Relaxed surfaces of PtRhCo6 (P4/mmm)

Miller indices refer to the conventional cell with roughly a = 3.6 Å, c = 7.3 Å. A slab's termination, or an adsorbate's site, needn't be the most stable one. Unless it was free, the lattice is the bulk crystal's, which may come from another functional.

A (112) slab (30 Co, 5 Pt and 5 Rh atoms, net moment 66.1 μB), relaxed in r2SCAN:
40
Lattice="5.1441 0 0 0 8.9244 0 0 0 22.7774" pbc="T T F"
Pt 0 5.979 7.143
Rh 2.572 1.497 7.201
Co 0 1.527 7.295
Co 1.262 3.725 7.283
Co 3.882 3.725 7.283
Co 2.572 6.01 7.283
Co 1.307 8.193 7.295
Co 3.837 8.193 7.295
Co 1.29 2.239 9.245
Co 3.854 2.239 9.245
Co 0 4.476 9.245
Rh 0 0.026 9.285
Co 2.572 0.025 9.269
Pt 2.572 4.485 9.314
Co 1.288 6.732 9.264
Co 3.856 6.732 9.264
Co 1.283 0.74 11.372
Co 3.861 0.74 11.372
Pt 0 2.994 11.389
Co 2.572 2.994 11.389
Co 1.283 5.249 11.406
Co 3.861 5.249 11.406
Co 0 7.457 11.389
Rh 2.572 7.457 11.389
Co 0 1.513 13.532
Pt 2.572 1.503 13.463
Co 1.29 3.749 13.532
Co 3.854 3.749 13.532
Rh 0 5.962 13.492
Co 2.572 5.964 13.508
Co 1.288 8.181 13.514
Co 3.856 8.181 13.514
Co 1.262 2.264 15.494
Co 3.882 2.264 15.494
Co 0 4.461 15.482
Co 1.307 6.72 15.482
Co 3.837 6.72 15.482
Co 2.572 8.903 15.495
Pt 0 0.01 15.634
Rh 2.572 4.492 15.577

A (111) slab (60 Co, 10 Pt and 10 Rh atoms, net moment 132.1 μB), relaxed in r2SCAN:
80
Lattice="5.1441 0 0 0 15.466 0 0 0 26.468" pbc="T T F"
Rh 2.572 2.577 7.267
Co 0 2.481 7.396
Co 1.33 0.47 7.939
Co 3.814 0.47 7.939
Co 1.237 8.087 7.97
Co 3.907 8.087 7.97
Pt 2.572 5.939 8.26
Pt 0 13.776 8.35
Co 0 6.036 8.435
Co 2.572 13.826 8.501
Co 1.295 3.843 8.992
Co 3.85 3.843 8.992
Co 1.246 11.64 9.088
Co 3.898 11.64 9.088
Co 0 9.5 9.535
Rh 2.572 9.523 9.494
Co 2.572 1.732 9.621
Rh 0 1.726 9.693
Co 1.301 7.276 10.142
Co 3.843 7.276 10.142
Co 1.278 15.059 10.216
Co 3.866 15.059 10.216
Pt 0 5.136 10.827
Co 2.572 5.152 10.759
Co 0 12.905 10.783
Pt 2.572 12.923 10.863
Co 1.303 3.001 11.442
Co 3.841 3.001 11.442
Co 1.27 10.749 11.38
Co 3.874 10.749 11.38
Rh 0 8.6 11.935
Co 2.572 8.632 11.947
Co 0 0.874 12.106
Rh 2.572 0.858 12.055
Co 1.299 6.488 12.596
Co 3.845 6.488 12.596
Co 1.279 14.23 12.693
Co 3.865 14.23 12.693
Co 0 4.311 13.234
Pt 2.572 4.311 13.234
Pt 0 12.044 13.234
Co 2.572 12.044 13.234
Co 1.279 9.858 13.775
Co 3.865 9.858 13.775
Co 1.299 2.134 13.872
Co 3.845 2.134 13.872
Co 0 7.748 14.362
Rh 2.572 7.764 14.413
Rh 0 0.022 14.533
Co 2.572 15.457 14.521
Co 1.303 5.622 15.026
Co 3.841 5.622 15.026
Co 1.27 13.339 15.088
Co 3.874 13.339 15.088
Pt 0 3.486 15.641
Pt 2.572 11.166 15.605
Co 2.572 3.47 15.709
Co 0 11.183 15.685
Co 1.301 1.346 16.326
Co 3.843 1.346 16.326
Co 1.278 9.029 16.252
Co 3.866 9.029 16.252
Rh 0 6.896 16.776
Co 2.572 6.89 16.847
Co 0 14.588 16.933
Rh 2.572 14.565 16.974
Co 1.246 12.448 17.38
Co 3.898 12.448 17.38
Co 1.295 4.779 17.476
Co 3.85 4.779 17.476
Co 0 2.587 18.033
Co 2.572 10.262 17.967
Pt 0 10.313 18.118
Pt 2.572 2.684 18.208
Co 1.237 0.535 18.498
Co 3.907 0.535 18.498
Co 1.33 8.152 18.529
Co 3.814 8.152 18.529
Co 0 6.141 19.072
Rh 2.572 6.045 19.201

A (113) slab (72 Co, 12 Pt and 12 Rh atoms, net moment 159.1 μB), relaxed in r2SCAN:
96
Lattice="5.1441 0 0 0 21.2342 0 0 0 24.9402" pbc="T T F"
Pt 2.572 19.48 7.243
Co 0 19.621 7.359
Co 1.275 0.367 7.767
Co 3.869 0.367 7.767
Co 1.289 10.998 7.777
Co 3.855 10.998 7.777
Rh 0 2.545 8.087
Rh 2.572 13.126 8.066
Co 2.572 2.561 8.212
Co 0 13.129 8.191
Co 1.316 4.687 8.595
Co 3.828 4.687 8.595
Co 1.25 15.271 8.568
Co 3.895 15.271 8.568
Pt 0 17.5 8.819
Pt 2.572 6.913 8.914
Co 2.572 17.542 8.88
Co 0 6.937 9.06
Co 1.272 9.086 9.354
Co 3.872 9.086 9.354
Co 1.262 19.716 9.412
Co 3.882 19.716 9.412
Co 0 0.688 9.847
Co 2.572 11.275 9.831
Rh 2.572 0.662 9.878
Rh 0 11.244 9.854
Co 1.285 2.841 10.239
Co 3.859 2.841 10.239
Co 1.295 13.445 10.225
Co 3.849 13.445 10.225
Co 0 15.611 10.648
Pt 0 5.011 10.731
Co 2.572 5.013 10.666
Pt 2.572 15.658 10.683
Co 1.265 17.833 11.114
Co 3.879 17.833 11.114
Co 1.3 7.204 11.156
Co 3.844 7.204 11.156
Co 0 9.344 11.571
Rh 2.572 9.371 11.568
Rh 0 20.023 11.623
Co 2.572 19.991 11.621
Co 1.282 11.535 12.019
Co 3.862 11.535 12.019
Co 1.29 0.937 12.057
Co 3.854 0.937 12.057
Co 2.572 13.771 12.449
Co 0 3.126 12.491
Pt 2.572 3.152 12.481
Pt 0 13.745 12.459
Co 1.29 5.362 12.922
Co 3.854 5.362 12.922
Co 1.282 15.96 12.883
Co 3.862 15.96 12.883
Co 0 18.14 13.319
Rh 2.572 18.109 13.318
Rh 0 7.526 13.372
Co 2.572 7.553 13.369
Co 1.272 9.694 13.784
Co 3.872 9.694 13.784
Co 1.307 20.298 13.826
Co 3.837 20.298 13.826
Pt 2.572 11.886 14.209
Pt 0 1.239 14.257
Co 2.572 1.286 14.293
Co 0 11.885 14.274
Co 1.277 3.453 14.715
Co 3.867 3.453 14.715
Co 1.287 14.056 14.701
Co 3.857 14.056 14.701
Co 0 5.622 15.109
Rh 2.572 5.653 15.086
Rh 0 16.236 15.062
Co 2.572 16.209 15.094
Co 1.31 18.415 15.528
Co 3.835 18.415 15.528
Co 1.3 7.811 15.586
Co 3.844 7.811 15.586
Co 2.572 9.96 15.88
Pt 0 9.984 16.026
Co 0 20.589 16.06
Pt 2.572 20.631 16.121
Co 1.256 12.21 16.345
Co 3.888 12.21 16.345
Co 1.323 1.626 16.372
Co 3.822 1.626 16.372
Co 2.572 3.768 16.749
Co 0 14.336 16.728
Rh 0 3.771 16.875
Rh 2.572 14.352 16.853
Co 1.283 5.899 17.164
Co 3.861 5.899 17.164
Co 1.297 16.53 17.173
Co 3.847 16.53 17.173
Co 2.572 18.51 17.581
Pt 0 18.652 17.697

A (001) slab (12 Co, 2 Pt and 2 Rh atoms, net moment 26.8 μB), relaxed in r2SCAN with the first 8 atoms held:
16
Lattice="3.6374 0 0 0 3.6374 0 0 0 27.0761" pbc="T T F"
Co 1.819 0 10.764
Co 0 1.819 10.764
Pt 0 0 12.613
Co 1.819 1.819 12.613
Co 1.819 0 14.463
Co 0 1.819 14.463
Rh 0 0 16.26
Co 1.819 1.819 16.26
Co 1.819 0 7.213
Co 0 1.819 7.213
Rh 0 0 8.953
Co 1.819 1.819 8.957
Co 1.819 0 18.073
Co 0 1.819 18.073
Co 1.819 1.819 19.793
Pt 0 0 19.881
